Relaxed structures from a DFT study of P on O's site in InGaZnO4 (P2/m)

They can include metastable forms and reference structures, such as a clean host or a free molecule. Learned potentials proposed many of the starting structures, and made any amorphous part.

A periodic cell (Ga24In24O95PZn24, charge -1), relaxed in HSE06:
168
Lattice="-6.6269 -7.6318 8.5523 -6.6422 7.5823 -8.6074 -3.3892 -9.5682 -8.6349" pbc="T T T"
Zn -10.043 -1.984 -16.88
O -9.951 -1.936 -14.887
O -13.344 -5.791 -12.815
O -6.718 -5.773 -12.805
O -8.36 -2.92 -12.772
O -10.006 -0.068 -12.767
O -10.004 -5.781 -12.671
O -11.646 -2.92 -12.673
O -8.324 2.806 -12.66
In -11.677 -4.846 -11.688
In -8.358 -4.834 -11.683
In -10.007 -1.975 -11.665
In -6.692 -1.953 -11.666
In -8.336 0.901 -11.654
O -11.702 -6.764 -10.691
O -6.734 -3.861 -10.667
O -8.366 -1.022 -10.664
O -8.364 -6.733 -10.557
O -10.004 -3.881 -10.562
Zn -11.675 -6.765 -8.707
Zn -5.034 -6.733 -8.73
Zn -13.315 -3.912 -8.7
Zn -6.687 -3.872 -8.689
Zn -8.331 -1.006 -8.687
Ga -8.36 -6.749 -8.619
Ga -10.008 -3.898 -8.628
Ga -11.661 -1.032 -8.62
Ga -5.041 -1 -8.593
Ga -6.682 1.871 -8.594
O -13.406 -7.745 -8.432
O -6.748 -7.724 -8.405
O -8.397 -4.867 -8.413
O -10.046 -2.012 -8.422
O -6.722 3.76 -8.399
O -9.958 -7.67 -8.319
O -11.596 -4.828 -8.339
O -4.996 -4.796 -8.275
O -6.633 -1.936 -8.292
O -8.271 0.928 -8.312
O -8.391 -6.749 -6.454
O -10.035 -3.905 -6.468
O -11.681 -1.051 -6.494
O -6.698 1.849 -6.458
O -13.336 -9.603 -6.386
O -6.778 -9.578 -6.365
O -14.982 -6.758 -6.404
O -11.586 -6.713 -6.374
O -13.239 -3.886 -6.437
O -3.412 -3.879 -6.43
O -8.26 -0.957 -6.35
O -5.063 -1.003 -6.444
O -9.886 1.898 -6.379
O -8.343 4.658 -6.373
O -9.955 -9.553 -6.336
O -6.621 -3.813 -6.326
O -4.991 -6.659 -6.245
Ga -11.63 -4.836 -6.167
O -4.933 4.754 -6.246
Ga -14.916 -10.563 -6.149
Zn -11.659 -10.548 -6.085
Ga -8.349 -10.524 -6.139
Zn -13.301 -7.684 -6.063
Ga -9.981 -7.678 -6.145
Ga -3.342 -7.582 -6.088
Zn -8.33 -4.816 -6.069
Ga -5.015 -4.79 -6.122
Zn -9.971 -1.963 -6.112
Ga -6.655 -1.934 -6.142
Zn -3.358 -1.936 -6.086
Ga -8.291 0.926 -6.138
Zn -5.097 -10.553 -6.044
Zn -6.687 -7.659 -6.045
Zn -5.002 0.933 -6.045
Zn -6.638 3.776 -6.027
O -13.301 -2.068 -4.331
O -8.362 -10.537 -4.187
O -9.993 -7.677 -4.203
O -11.642 -4.847 -4.237
O -5.022 -4.785 -4.17
O -6.663 -1.942 -4.199
O -8.285 0.919 -4.206
O -11.514 0.963 -4.191
O -9.995 -13.345 -4.129
O -11.637 -10.526 -4.093
O -13.28 -7.665 -4.074
O -8.295 -4.807 -4.081
O -9.917 -1.962 -4.122
O -3.369 -1.941 -4.097
O -4.984 0.947 -4.072
O -6.664 -7.647 -4.049
In -11.57 -1.037 -3.212
In -1.743 -1.005 -3.196
In -11.687 -12.428 -3.116
In -8.343 -12.421 -3.08
In -10.002 -9.582 -3.083
In -6.683 -9.57 -3.081
In -11.645 -6.722 -3.081
In -8.33 -6.721 -3.066
In -5.019 -6.701 -3.064
In -13.304 -3.868 -3.103
In -9.967 -3.885 -3.101
In -6.665 -3.844 -3.062
In -8.296 -0.986 -3.086
In -5.017 -0.975 -3.068
In -9.957 1.863 -3.074
In -6.64 1.875 -3.051
In -3.362 -3.853 -3.047
In -3.326 1.883 -3.049
O -11.75 -14.296 -2.135
O -6.694 -11.475 -2.076
O -8.359 -8.64 -2.074
O -9.994 -5.791 -2.081
O -3.383 -5.768 -2.05
O -11.616 -3.002 -2.125
O -5.031 -2.889 -2.058
O -6.671 -0.042 -2.06
O -8.308 -14.279 -1.977
O -10.01 -11.487 -1.967
O -11.648 -8.635 -1.975
O -13.298 -5.768 -1.982
O -8.31 -2.892 -1.964
O -9.879 -0.036 -1.965
O -5.015 -8.608 -1.945
O -6.666 -5.745 -1.944
O -1.733 -2.948 -1.936
O -3.428 -0.017 -1.939
Zn -11.639 -2.873 -0.162
Ga -8.36 -14.335 -0.055
Zn -8.34 -8.623 -0.097
Zn -9.998 -5.736 -0.094
Zn -3.336 -5.729 -0.066
Zn -4.992 -2.869 -0.072
Zn -6.638 -0.03 -0.078
Ga -10.023 -11.506 -0.03
Ga -6.675 -5.745 -0.008
Ga -8.331 -2.889 -0.018
Ga -1.709 -2.881 -0.016
Ga -9.952 -0.047 -0.045
Ga -3.358 -0.031 -0.023
O -11.707 -6.753 0.139
O -8.405 -12.46 0.176
O -10.062 -9.618 0.171
O -5.062 -6.728 0.192
O -6.716 -3.858 0.185
O -8.347 -1.013 0.211
O -6.624 -9.54 0.277
O -8.279 -6.675 0.273
O -9.933 -3.793 0.271
O -3.301 -3.796 0.326
O -4.947 -0.94 0.348
O -9.965 -15.154 0.414
O -1.843 -1.051 0.378
O -11.467 -1.008 0.435
O -6.702 -5.756 2.114
O -8.349 -2.914 2.148
O -8.266 -8.578 2.206
O -9.941 -5.698 2.164
O -4.916 -2.837 2.285
Ga -6.645 -9.575 2.38
Ga -8.321 -6.678 2.382
Ga -9.953 -3.831 2.443
Zn -8.318 -12.412 2.52
Zn -4.974 -6.677 2.474
Zn -6.636 -3.82 2.515
Ga -3.304 -3.815 2.487
O -8.393 -6.649 4.278
In -6.632 -5.668 5.411
P -6.678 -7.668 6.733

A periodic cell (Ga24In24O95PZn24, net moment 1 μB), relaxed in HSE06:
168
Lattice="-6.6269 -7.6318 8.5523 -6.6422 7.5823 -8.6074 -3.3892 -9.5682 -8.6349" pbc="T T T"
O -9.955 -1.949 -14.929
Ga -8.347 -2.918 -14.711
O -13.313 -5.821 -12.785
O -8.358 -2.925 -12.769
O -9.986 -0.079 -12.801
O -10 -5.789 -12.665
O -6.745 -5.803 -12.746
O -11.642 -2.939 -12.672
O -8.305 2.802 -12.67
In -11.67 -4.853 -11.673
In -8.364 -4.837 -11.657
In -10.004 -1.985 -11.672
In -6.694 -1.955 -11.648
In -8.34 0.896 -11.646
O -11.697 -6.777 -10.676
O -6.723 -3.877 -10.651
O -8.371 -1.021 -10.657
O -8.376 -6.751 -10.534
O -10.007 -3.891 -10.546
Ga -13.401 -9.576 -8.661
Zn -11.674 -6.763 -8.697
Zn -5.026 -6.708 -8.69
Zn -6.691 -3.859 -8.677
Zn -8.341 -0.993 -8.678
Ga -6.685 -9.556 -8.612
Ga -8.378 -6.759 -8.604
Ga -10.016 -3.906 -8.613
Ga -11.656 -1.087 -8.631
Ga -5.027 -0.981 -8.585
Ga -6.674 1.859 -8.588
Ga -8.274 4.719 -8.599
O -13.408 -7.719 -8.447
O -6.739 -7.689 -8.405
O -8.404 -4.871 -8.4
O -10.041 -2.026 -8.413
O -6.695 3.74 -8.396
O -9.974 -7.695 -8.314
O -11.618 -4.823 -8.317
O -4.982 -4.779 -8.283
O -6.629 -1.915 -8.29
O -8.287 0.948 -8.306
O -13.392 -9.616 -6.461
O -15.022 -6.771 -6.486
O -8.4 -6.773 -6.465
O -10.048 -3.906 -6.463
O -11.695 -1.048 -6.467
O -9.953 -9.582 -6.362
O -6.718 -9.606 -6.448
O -11.608 -6.715 -6.374
O -3.397 -3.863 -6.436
O -13.25 -3.849 -6.367
O -6.613 -3.814 -6.352
O -5.047 -0.993 -6.445
O -8.268 -0.948 -6.356
O -6.699 1.85 -6.449
O -9.923 1.904 -6.357
O -8.319 4.696 -6.408
O -4.954 -6.675 -6.331
O -4.923 4.776 -6.267
Ga -10.001 -7.699 -6.174
Ga -11.646 -4.833 -6.175
Ga -4.997 -4.79 -6.167
Ga -6.651 -1.924 -6.177
Ga -8.308 0.936 -6.156
Zn -11.686 -10.547 -6.076
Ga -8.322 -10.516 -6.126
Zn -13.326 -7.69 -6.069
Zn -6.672 -7.67 -6.09
Ga -3.345 -7.651 -6.138
Zn -8.331 -4.823 -6.119
Zn -9.985 -1.958 -6.106
Zn -3.341 -1.923 -6.059
Zn -4.984 0.946 -6.052
Zn -5.023 -10.525 -6.045
Zn -6.625 3.778 -6.012
O -8.351 -10.504 -4.18
O -10.019 -7.685 -4.228
O -11.662 -4.839 -4.233
O -5.006 -4.801 -4.229
O -13.299 -1.971 -4.219
O -6.663 -1.932 -4.24
O -8.308 0.933 -4.211
O -11.65 -10.508 -4.076
O -13.294 -7.667 -4.087
O -6.653 -7.684 -4.118
O -8.313 -4.806 -4.139
O -9.979 -1.927 -4.134
O -3.31 -1.909 -4.078
O -11.589 0.915 -4.072
O -4.973 0.952 -4.064
O -9.984 -13.371 -4.03
In -8.35 -6.735 -3.163
In -10.004 -3.866 -3.173
In -6.666 -3.848 -3.176
In -8.325 -0.968 -3.159
In -11.685 -12.441 -3.112
In -8.336 -12.426 -3.081
In -10.004 -9.58 -3.078
In -6.679 -9.574 -3.081
In -11.649 -6.723 -3.078
In -4.998 -6.724 -3.144
In -13.299 -3.869 -3.107
In -3.335 -3.841 -3.112
In -11.632 -1.003 -3.104
In -4.996 -0.966 -3.115
In -9.962 1.862 -3.052
In -1.68 -0.969 -3.045
In -6.643 1.865 -3.041
In -3.331 1.88 -3.01
O -5.01 -2.89 -2.161
O -11.694 -14.365 -2.109
O -6.7 -11.49 -2.076
O -8.355 -8.619 -2.094
O -9.986 -5.761 -2.106
O -6.671 -5.812 -2.09
O -3.393 -5.745 -2.077
O -11.648 -2.922 -2.118
O -8.369 -2.871 -2.095
O -6.679 -0.074 -2.08
O -8.358 -14.341 -1.972
O -10.005 -11.479 -1.968
O -11.651 -8.617 -1.966
O -5.012 -8.621 -1.968
O -13.3 -5.765 -1.979
O -9.967 -0.049 -1.972
O -1.677 -2.869 -1.94
O -3.334 -0.029 -1.92
Ga -6.673 -5.971 -0.196
Ga -8.507 -2.79 -0.202
Zn -4.716 -2.721 -0.217
Zn -6.682 -11.489 -0.095
Zn -8.342 -8.663 -0.111
Zn -9.943 -5.733 -0.107
Zn -3.372 -5.719 -0.083
Zn -11.659 -2.884 -0.13
Zn -6.648 -0.07 -0.087
Ga -8.37 -14.336 -0.041
Ga -10.012 -11.488 -0.041
O -8.404 -12.461 0.167
O -10.058 -9.611 0.169
O -5.052 -6.809 0.173
O -11.679 -6.73 0.153
O -8.428 -0.972 0.187
O -1.703 -0.989 0.216
O -9.961 -15.268 0.269
O -6.627 -9.556 0.278
O -8.272 -6.748 0.292
O -9.98 -3.78 0.292
P -6.594 -3.805 0.258
O -3.204 -3.784 0.313
O -11.578 -0.964 0.288
O -4.89 -0.882 0.323
O -9.891 -5.704 2.221
O -8.25 -8.574 2.257
O -6.699 -5.774 2.344
O -8.353 -2.912 2.364
O -4.856 -2.811 2.435
Zn -8.323 -12.42 2.503
Ga -6.646 -9.547 2.452
Ga -8.289 -6.69 2.477
Zn -4.993 -6.689 2.541
Ga -9.94 -3.828 2.491
Ga -3.277 -3.801 2.512
Zn -6.617 -3.82 2.679
O -8.34 -6.708 4.424
In -6.638 -5.744 5.513
O -6.659 -7.655 6.515
Zn -6.627 -7.626 8.498

A periodic cell (Ga24In24O95PZn24, charge +2, net moment 1 μB), relaxed in HSE06:
168
Lattice="-6.6269 -7.6318 8.5523 -6.6422 7.5823 -8.6074 -3.3892 -9.5682 -8.6349" pbc="T T T"
O -9.977 -1.953 -14.933
Ga -8.352 -2.912 -14.742
O -6.669 -5.74 -12.843
O -8.367 -2.925 -12.798
O -10.004 -0.083 -12.78
O -13.352 -5.789 -12.732
O -10.009 -5.75 -12.691
O -11.669 -2.936 -12.659
O -8.305 2.777 -12.663
In -8.353 -4.824 -11.704
In -10.006 -1.989 -11.673
In -6.697 -1.966 -11.699
In -11.662 -4.829 -11.626
In -8.334 0.865 -11.648
O -11.701 -6.764 -10.684
O -6.718 -3.876 -10.688
O -8.359 -1.045 -10.658
O -8.344 -6.721 -10.576
O -9.987 -3.886 -10.54
Ga -13.408 -9.56 -8.672
Ga -6.654 -9.503 -8.71
Zn -11.677 -6.75 -8.701
Zn -5.028 -6.678 -8.698
Zn -6.696 -3.856 -8.735
Zn -8.324 -1.018 -8.683
Zn -9.969 1.826 -8.673
Ga -8.362 -6.747 -8.636
Zn -13.332 -3.904 -8.645
Ga -10.013 -3.902 -8.604
Ga -11.643 -1.1 -8.603
Ga -5.034 -0.992 -8.574
Ga -6.667 1.853 -8.586
Ga -8.229 4.72 -8.639
O -13.41 -7.709 -8.436
O -6.721 -7.671 -8.412
O -8.38 -4.86 -8.383
O -10.027 -2.024 -8.39
O -6.668 3.744 -8.393
O -9.965 -7.657 -8.329
O -11.615 -4.82 -8.318
O -8.264 0.914 -8.278
O -5.017 -4.756 -8.225
O -6.621 -1.952 -8.236
O -13.375 -9.632 -6.467
O -6.779 -9.645 -6.477
O -15.037 -6.784 -6.483
O -8.385 -6.794 -6.476
O -10.059 -3.901 -6.474
O -9.904 -9.594 -6.401
O -11.598 -6.72 -6.368
O -13.258 -3.856 -6.371
O -3.398 -3.847 -6.397
O -11.706 -1.038 -6.444
O -5.035 -0.989 -6.409
O -6.696 1.865 -6.445
O -8.339 4.699 -6.413
O -4.966 -6.668 -6.286
O -8.253 -0.958 -6.302
O -9.906 1.926 -6.346
O -4.887 4.779 -6.322
Ga -9.99 -7.691 -6.171
Ga -11.645 -4.836 -6.17
Zn -8.36 -4.847 -6.169
O -6.619 -3.814 -6.151
Ga -6.636 -1.913 -6.152
Zn -11.662 -10.547 -6.11
Zn -13.32 -7.697 -6.089
Zn -6.675 -7.687 -6.08
Ga -3.365 -7.657 -6.116
Ga -4.993 -4.79 -6.142
Zn -9.986 -1.96 -6.096
Ga -8.287 0.927 -6.146
Zn -4.973 0.965 -6.08
Zn -5.045 -10.517 -6.034
Zn -3.37 -1.924 -5.975
Zn -6.605 3.796 -6.042
Ga -8.33 -10.458 -5.918
O -10.023 -7.729 -4.224
O -8.429 -4.879 -4.178
O -11.674 -4.843 -4.23
O -4.973 -4.782 -4.163
O -6.608 -1.901 -4.173
O -8.322 0.945 -4.206
O -9.953 -13.358 -4.057
O -11.624 -10.53 -4.121
O -8.363 -10.546 -4.081
O -13.295 -7.678 -4.106
O -6.667 -7.713 -4.099
O -9.991 -1.931 -4.125
O -11.613 0.943 -4.098
O -4.966 0.998 -4.088
O -3.476 -1.993 -3.909
In -6.774 -3.898 -3.456
In -11.664 -12.432 -3.114
In -8.371 -6.767 -3.124
In -11.661 -6.736 -3.093
In -5.026 -6.74 -3.1
In -13.297 -3.884 -3.116
In -10.036 -3.87 -3.13
In -11.649 -0.997 -3.126
In -8.347 -0.971 -3.142
In -6.652 1.91 -3.078
In -3.3 1.938 -3.113
In -10.036 -9.582 -3.017
In -6.671 -9.573 -3.004
In -3.302 -3.914 -3.047
In -5.028 -0.857 -3.043
In -9.968 1.856 -3.037
In -8.355 -12.442 -2.943
O -11.693 -14.343 -2.126
O -8.374 -8.641 -2.06
O -10.019 -5.788 -2.099
O -6.716 -5.835 -2.064
O -3.39 -5.772 -2.057
O -11.678 -2.91 -2.116
O -8.389 -2.891 -2.102
O -6.706 -0.024 -2.101
O -6.697 -11.488 -2.02
O -11.688 -8.636 -1.96
O -13.31 -5.778 -1.973
O -1.678 -2.864 -1.968
O -9.993 -0.041 -1.979
O -3.27 0.047 -2.018
O -8.369 -14.36 -1.94
O -10.042 -11.49 -1.927
O -5.007 -8.632 -1.937
O -5.526 -3.228 -1.772
P -6.313 -3.67 -0.444
Zn -8.353 -8.647 -0.085
Ga -6.59 -5.949 -0.102
Zn -9.945 -5.743 -0.124
Zn -11.614 -2.877 -0.134
Ga -8.415 -2.736 -0.144
Zn -6.652 -0.006 -0.099
Ga -8.387 -14.341 0.005
Ga -10.03 -11.474 0.01
O -4.877 -0.813 -0.016
O -8.429 -12.46 0.176
O -10.064 -9.603 0.176
O -4.99 -6.825 0.188
O -11.677 -6.744 0.173
O -9.898 -3.774 0.245
O -3.146 -3.822 0.208
O -1.723 -0.989 0.194
O -8.406 -0.912 0.161
O -9.99 -15.263 0.276
O -6.636 -9.536 0.313
O -8.237 -6.711 0.29
O -11.582 -0.948 0.286
Zn -4.475 -2.555 0.382
O -6.665 -5.681 2.064
O -8.237 -2.925 2.064
O -9.872 -5.682 2.189
O -8.29 -8.569 2.296
O -4.836 -2.781 2.326
Ga -6.661 -9.548 2.441
Ga -8.264 -6.66 2.405
Ga -9.885 -3.803 2.395
Zn -8.324 -12.432 2.516
Zn -4.984 -6.676 2.531
Ga -3.216 -3.831 2.646
Zn -6.597 -3.815 2.664
O -8.271 -6.666 4.343
O -6.691 -9.559 4.377
In -8.307 -8.591 5.462
In -6.631 -5.734 5.542
O -6.671 -7.654 6.502
Zn -6.636 -7.619 8.49

A periodic cell (Ga24In24O95PZn24, charge +3), relaxed in HSE06:
168
Lattice="-6.6269 -7.6318 8.5523 -6.6422 7.5823 -8.6074 -3.3892 -9.5682 -8.6349" pbc="T T T"
O -9.974 -1.948 -14.914
Ga -8.366 -2.918 -14.747
O -13.283 -5.831 -12.856
O -8.364 -2.92 -12.812
O -11.682 -2.916 -12.673
O -9.97 -5.747 -12.649
O -8.343 2.839 -12.619
In -11.666 -4.835 -11.677
In -10.034 -1.966 -11.675
In -8.369 -4.766 -11.582
In -6.747 -1.972 -11.571
In -8.35 0.908 -11.644
O -11.684 -6.758 -10.694
O -8.311 -6.745 -10.561
O -8.438 -0.985 -10.641
O -10.076 -3.851 -10.529
Zn -7.026 -3.646 -9.303
O -5.056 -4.673 -8.82
Ga -14.958 -6.774 -8.651
Zn -11.676 -6.737 -8.707
Zn -8.362 -0.992 -8.658
Ga -8.35 -6.716 -8.613
Ga -10.053 -3.874 -8.585
Ga -5.03 -1.036 -8.592
Zn -9.977 1.841 -8.625
Ga -6.674 1.858 -8.591
Ga -8.305 4.719 -8.558
O -13.376 -7.74 -8.474
O -6.753 -7.732 -8.458
O -8.395 -4.815 -8.462
Zn -5.03 -6.926 -8.355
O -10.07 -1.996 -8.372
O -6.704 3.733 -8.407
O -9.954 -7.644 -8.328
O -11.641 -4.806 -8.296
O -6.643 -1.98 -8.333
O -8.26 0.927 -8.266
O -13.414 -9.604 -6.536
O -8.352 -6.725 -6.511
O -10.031 -3.919 -6.462
O -5.048 -1.063 -6.488
O -11.706 -1.044 -6.463
O -6.747 -9.579 -6.426
O -14.986 -6.784 -6.397
O -11.612 -6.702 -6.373
O -4.957 -6.61 -6.368
O -3.5 -3.93 -6.438
O -9.904 1.884 -6.366
O -6.691 1.86 -6.433
O -8.322 4.709 -6.445
O -4.949 4.771 -6.357
Zn -11.667 -10.409 -6.288
O -9.924 -9.507 -6.35
O -6.546 -3.871 -6.317
O -13.255 -3.823 -6.318
O -8.236 -0.985 -6.344
Ga -8.338 -10.509 -6.176
Ga -9.975 -7.618 -6.206
Ga -11.65 -4.817 -6.162
Ga -6.645 -1.994 -6.176
Ga -8.28 0.91 -6.16
Ga -3.297 -7.661 -6.063
Zn -8.294 -4.787 -6.111
Zn -9.981 -1.962 -6.103
Zn -5.029 0.88 -6.088
Zn -5.042 -10.512 -6.048
Zn -13.297 -7.703 -6.025
Zn -6.713 -7.671 -5.979
Zn -3.357 -1.907 -5.967
Zn -6.64 3.781 -5.994
Ga -5.043 -4.805 -5.858
O -9.979 -7.58 -4.259
O -9.931 -13.435 -4.185
O -8.426 -10.562 -4.194
O -11.672 -10.328 -4.209
O -3.411 -7.628 -4.155
O -11.669 -4.828 -4.222
O -6.64 -1.971 -4.218
O -13.297 -1.943 -4.18
O -8.295 0.919 -4.217
O -3.485 3.694 -4.199
In -11.778 -12.377 -4.109
O -8.283 -4.792 -4.109
O -9.957 -1.943 -4.121
O -11.537 0.886 -4.095
O -5.024 0.881 -4.098
O -13.298 -7.701 -4.045
O -6.639 -7.626 -4.033
O -4.987 -4.82 -4.034
O -3.322 -1.935 -4.014
In -8.261 -12.492 -3.214
In -10.006 -9.448 -3.247
In -9.994 -3.87 -3.174
In -8.303 -0.987 -3.169
In -6.693 -9.571 -3.059
In -11.666 -6.709 -3.083
In -8.326 -6.677 -3.08
In -13.296 -3.861 -3.078
In -6.671 -3.842 -3.066
In -11.606 -1.022 -3.073
In -5.02 -1.006 -3.06
In -9.911 1.838 -3.056
In -3.431 1.831 -3.122
In -6.649 1.882 -3.079
In -1.667 -0.954 -3.023
In -5.014 -6.721 -2.919
In -3.322 -3.819 -2.923
O -6.747 -11.502 -2.094
O -8.393 -8.637 -2.123
O -10.007 -5.755 -2.098
O -11.622 -2.936 -2.097
O -6.688 -0.049 -2.083
O -8.313 -14.338 -1.997
O -11.594 -8.664 -1.981
O -13.299 -5.768 -1.976
O -3.357 -5.75 -1.994
O -8.323 -2.886 -2.029
O -5.05 -2.888 -2.02
O -9.926 -0.074 -1.96
O -3.33 0.007 -1.951
O -5.049 -8.632 -1.91
O -6.697 -5.723 -1.909
O -1.661 -2.838 -1.894
O -11.273 -14.188 -1.779
P -11.28 -12.619 -1.77
O -9.901 -11.837 -1.77
Ga -8.318 -2.891 -0.181
Zn -6.666 -11.458 -0.109
Zn -8.321 -8.599 -0.143
Zn -9.986 -5.789 -0.135
Zn -11.636 -2.907 -0.124
Zn -4.983 -2.869 -0.055
Zn -13.264 -0.064 -0.099
Zn -6.623 -0.002 -0.125
Ga -5.048 -8.618 0.034
Ga -6.69 -5.769 0.014
Ga -9.985 -0.047 -0.03
Ga -3.338 -0.036 -0.002
Ga -9.868 -11.442 0.234
O -10.003 -9.621 0.158
O -11.697 -6.776 0.154
O -5.076 -6.727 0.185
O -8.345 -1.059 0.236
O -1.726 -0.97 0.218
O -8.338 -12.489 0.297
O -6.664 -9.534 0.307
O -8.289 -6.691 0.306
O -9.859 -3.812 0.315
O -6.759 -3.847 0.264
O -3.279 -3.781 0.322
O -11.573 -0.98 0.263
O -4.937 -0.931 0.324
O -9.879 -15.294 0.356
O -9.928 -5.756 2.239
O -6.693 -5.801 2.152
O -8.276 -8.559 2.337
Ga -10.029 -3.89 2.302
O -4.885 -2.822 2.282
Zn -6.558 -3.868 2.399
Ga -3.268 -3.817 2.444
O -8.391 -2.91 2.432
Ga -6.657 -9.536 2.486
Ga -8.305 -6.687 2.452
Zn -4.959 -6.702 2.532
Zn -8.274 -12.452 2.583
O -8.307 -6.57 4.462
In -6.529 -5.764 5.469
O -6.649 -7.614 6.517

A periodic cell (Ga24In24O95PZn24, charge +6, net moment 1 μB), relaxed in HSE06:
168
Lattice="-6.6269 -7.6318 8.5523 -6.6422 7.5823 -8.6074 -3.3892 -9.5682 -8.6349" pbc="T T T"
O -9.904 -1.968 -14.931
Ga -8.336 -2.967 -14.731
O -10.004 -0.053 -12.866
O -11.678 -2.905 -12.783
O -8.291 -2.948 -12.83
O -6.706 -5.801 -12.659
O -9.996 -5.734 -12.737
O -8.368 2.77 -12.67
In -9.998 -1.962 -11.89
In -11.698 -4.79 -11.796
In -8.358 -4.821 -11.677
In -8.375 0.873 -11.694
In -6.703 -1.989 -11.604
O -11.704 -6.725 -10.716
O -10.029 -3.832 -10.689
O -8.435 -1.056 -10.707
O -6.763 -3.884 -10.6
O -8.418 -6.703 -10.532
O -6.732 1.825 -10.523
Ga -10.022 -3.87 -8.865
Zn -8.321 -0.971 -8.793
Zn -11.676 -6.673 -8.701
Ga -6.707 -9.584 -8.6
Ga -8.392 -6.675 -8.582
Zn -5.057 -6.727 -8.615
Zn -6.7 -3.859 -8.638
Ga -5.001 -0.961 -8.568
Ga -6.646 1.89 -8.609
Ga -8.311 4.706 -8.597
O -13.41 -7.624 -8.453
O -6.628 3.792 -8.515
Ga -13.589 -9.421 -8.434
Zn -9.734 -9.438 -8.388
O -6.813 -7.7 -8.404
O -9.993 -7.594 -8.358
O -10.101 -2.015 -8.388
O -8.496 -4.773 -8.327
O -4.987 -4.77 -8.292
O -6.655 -1.876 -8.257
O -8.275 0.929 -8.267
O -11.512 -4.725 -8.216
O -13.296 -9.678 -6.578
O -6.764 -9.604 -6.458
O -15.018 -6.768 -6.515
O -3.405 -3.856 -6.457
O -5.015 -0.961 -6.458
O -6.674 1.896 -6.477
O -8.321 4.684 -6.504
O -9.955 -9.549 -6.357
O -11.605 -6.703 -6.378
O -8.435 -6.71 -6.441
O -4.971 -6.697 -6.376
O -13.276 -3.852 -6.419
O -6.624 -3.844 -6.371
Zn -10.101 -2.008 -6.42
Ga -6.559 -1.97 -6.277
O -8.32 -0.965 -6.269
Ga -8.301 1.035 -6.277
O -9.938 1.916 -6.32
O -4.844 4.747 -6.338
Zn -5.021 -10.51 -6.158
Ga -3.343 -7.659 -6.194
Ga -4.989 -4.812 -6.186
Ga -8.313 -10.555 -6.073
Zn -6.711 -7.658 -6.088
Ga -11.689 -4.824 -6.143
Zn -8.345 -4.784 -6.056
Zn -3.321 -1.923 -6.057
Zn -6.599 3.829 -6.093
Zn -13.323 -7.634 -6.036
Ga -10.005 -7.632 -6.044
Zn -4.995 0.955 -6.021
Zn -11.63 -10.544 -5.896
O -10.098 -3.83 -5.808
O -11.683 -1.093 -5.825
O -6.712 -13.311 -4.256
O -6.615 -1.942 -4.317
O -8.38 -10.541 -4.174
O -10.008 -7.703 -4.158
O -11.877 -4.972 -4.207
O -4.997 -4.795 -4.244
In -8.532 -1.116 -4.163
O -8.299 0.958 -4.237
O -13.322 -7.751 -4.098
O -6.702 -7.631 -4.111
O -3.354 -1.94 -4.077
O -9.998 -13.383 -3.991
O -11.639 -10.563 -4.003
O -8.257 -4.716 -3.996
O -11.496 0.934 -3.995
O -5.086 0.912 -3.967
In -11.863 -1.046 -3.497
In -10.134 -4.062 -3.411
In -6.7 -9.568 -3.155
In -5.016 -6.7 -3.19
In -13.393 -3.921 -3.071
In -6.579 -3.873 -3.136
In -3.354 -3.855 -3.072
In -4.99 -1.02 -3.127
In -9.932 1.998 -3.145
In -6.667 1.971 -3.083
In -8.348 -12.407 -2.999
In -9.992 -9.58 -2.99
In -11.713 -6.803 -3.044
In -8.317 -6.734 -3.023
In -1.762 -0.974 -3.024
In -11.661 -12.457 -2.945
In -3.346 1.868 -2.938
O -11.476 -2.803 -2.418
O -10.037 -5.786 -2.166
O -8.301 -2.315 -2.189
O -6.654 -11.454 -2.059
O -4.994 -8.619 -2.098
O -3.42 -5.78 -2.076
O -5.077 -2.872 -2.092
O -11.707 -14.401 -2.039
O -8.318 -14.346 -1.971
O -8.31 -8.644 -2.037
O -6.62 -5.771 -1.969
O -9.997 -11.474 -1.924
O -11.682 -8.658 -1.938
O -1.726 -2.885 -1.916
O -6.93 -0.201 -1.884
O -3.401 -0.036 -1.919
O -9.437 -0.139 -1.573
P -8.163 -0.995 -1.435
Ga -5.025 -8.602 -0.28
Zn -11.544 -2.876 -0.318
Zn -9.977 -5.762 -0.168
Zn -6.654 -11.432 -0.067
Zn -3.359 -5.735 -0.123
Zn -4.977 -2.906 -0.092
Ga -8.396 -14.265 -0.029
Ga -10.007 -11.457 0.011
Zn -8.307 -8.595 -0.047
Ga -6.638 -5.831 -0.037
O -9.876 -3.81 0.007
O -8.381 -12.411 0.144
O -11.676 -6.717 0.137
O -6.666 -3.955 0.106
O -8.033 -1.295 0.078
O -9.942 -15.292 0.24
O -10.032 -9.576 0.169
O -11.605 -0.983 0.217
O -1.713 -0.976 0.205
O -5.036 -6.83 0.282
O -8.272 -6.638 0.29
O -3.283 -3.815 0.311
O -4.869 -1.001 0.298
O -6.501 -9.461 0.392
Ga -8.264 -3.192 0.416
O -8.256 -8.537 2.208
O -6.678 -5.767 2.19
O -9.914 -5.676 2.266
O -8.356 -2.962 2.266
O -4.949 -2.844 2.262
Ga -6.693 -9.565 2.44
Ga -3.307 -3.779 2.419
Zn -8.342 -12.416 2.521
Ga -8.298 -6.668 2.485
Zn -4.977 -6.685 2.534
Ga -9.98 -3.873 2.683
Zn -6.544 -3.896 2.727
O -6.9 -9.679 4.375
O -8.336 -6.682 4.423
In -6.643 -5.732 5.599
O -6.651 -7.705 6.432
Zn -6.662 -7.637 8.417
